Relaxed crystal structures

Ba4Cu2Sc2O9 (Fmmm), relaxed in r2SCAN+U:
{"group": "Fmmm", "cell": {"a": 8.241, "b": 8.356, "c": 15.863}, "sites": [["Ba", "16n", 0.2465, 0, 0.1326], ["Cu", "8h", 0, 0.2268, 0], ["Sc", "8c", 0, 0.25, 0.25], ["O", "4a", 0, 0, 0], ["O", "8f", 0.25, 0.25, 0.25], ["O", "8i", 0, 0, 0.2426], ["O", "16m", 0, 0.2269, 0.3881]]}

CuPtO2 (Pmmm), relaxed in r2SCAN+U:
{"group": "Pmmm", "cell": {"a": 2.926, "b": 3.093, "c": 5.277}, "sites": [["Cu", "1a", 0, 0, 0], ["Pt", "1h", 0.5, 0.5, 0.5], ["O", "2s", 0.5, 0, 0.2502]]}

CuRhO2 (P63/mmc), relaxed in r2SCAN+U:
{"group": "P6_3/mmc", "cell": {"a": 3.08, "c": 11.429}, "sites": [["Cu", "2c", "1/3", "2/3", 0.25], ["Rh", "2a", 0, 0, 0], ["O", "4f", "1/3", "2/3", 0.0884]]}

Cu2GaRhO4 (P-3m1), relaxed in r2SCAN+U:
{"group": "P-3m1", "cell": {"a": 3.017, "c": 11.5}, "sites": [["Rh", "1a", 0, 0, 0], ["Ga", "1b", 0, 0, 0.5], ["Cu", "2d", "1/3", "2/3", 0.2518], ["O", "2d", "1/3", "2/3", 0.0912], ["O", "2d", "1/3", "2/3", 0.4139]]}

Cu3CoRh2O6 (C2/m), relaxed in r2SCAN+U:
{"group": "C2/m", "cell": {"a": 5.195, "b": 9.004, "c": 5.955, "beta": 106.96}, "sites": [["Co", "2a", 0, 0, 0], ["Rh", "4g", 0, 0.3333, 0], ["Cu", "2d", 0, 0.5, 0.5], ["Cu", "4h", 0, 0.1578, 0.5], ["O", "4i", 0.3777, 0, 0.1754], ["O", "8j", 0.8993, 0.1593, 0.1753]]}

CuCo2AuO4 (P-6m2), relaxed in r2SCAN+U:
{"group": "P-6m2", "cell": {"a": 2.865, "c": 11.738}, "sites": [["Cu", "1c", "1/3", "2/3", 0], ["Au", "1f", "2/3", "1/3", 0.5], ["Co", "2g", 0, 0, 0.24], ["O", "2h", "1/3", "2/3", 0.158], ["O", "2i", "2/3", "1/3", 0.3218]]}

CuRhO2 (P63/mmc), relaxed in r2SCAN+U:
{"group": "P6_3/mmc", "cell": {"a": 3.08, "c": 22.855}, "sites": [["Cu", "2a", 0, 0, 0], ["Cu", "2c", "1/3", "2/3", 0.25], ["Rh", "4f", "1/3", "2/3", 0.625], ["O", "4e", 0, 0, 0.0808], ["O", "4f", "1/3", "2/3", 0.1692]]}

CuRhO2 (Pmna), relaxed in r2SCAN+U:
{"group": "Pmna", "cell": {"a": 5.107, "b": 4.5, "c": 4.015}, "sites": [["Cu", "2a", 0, 0, 0], ["Rh", "2c", 0.5, 0.5, 0], ["O", "4g", 0.25, 0.2352, 0.25]]}
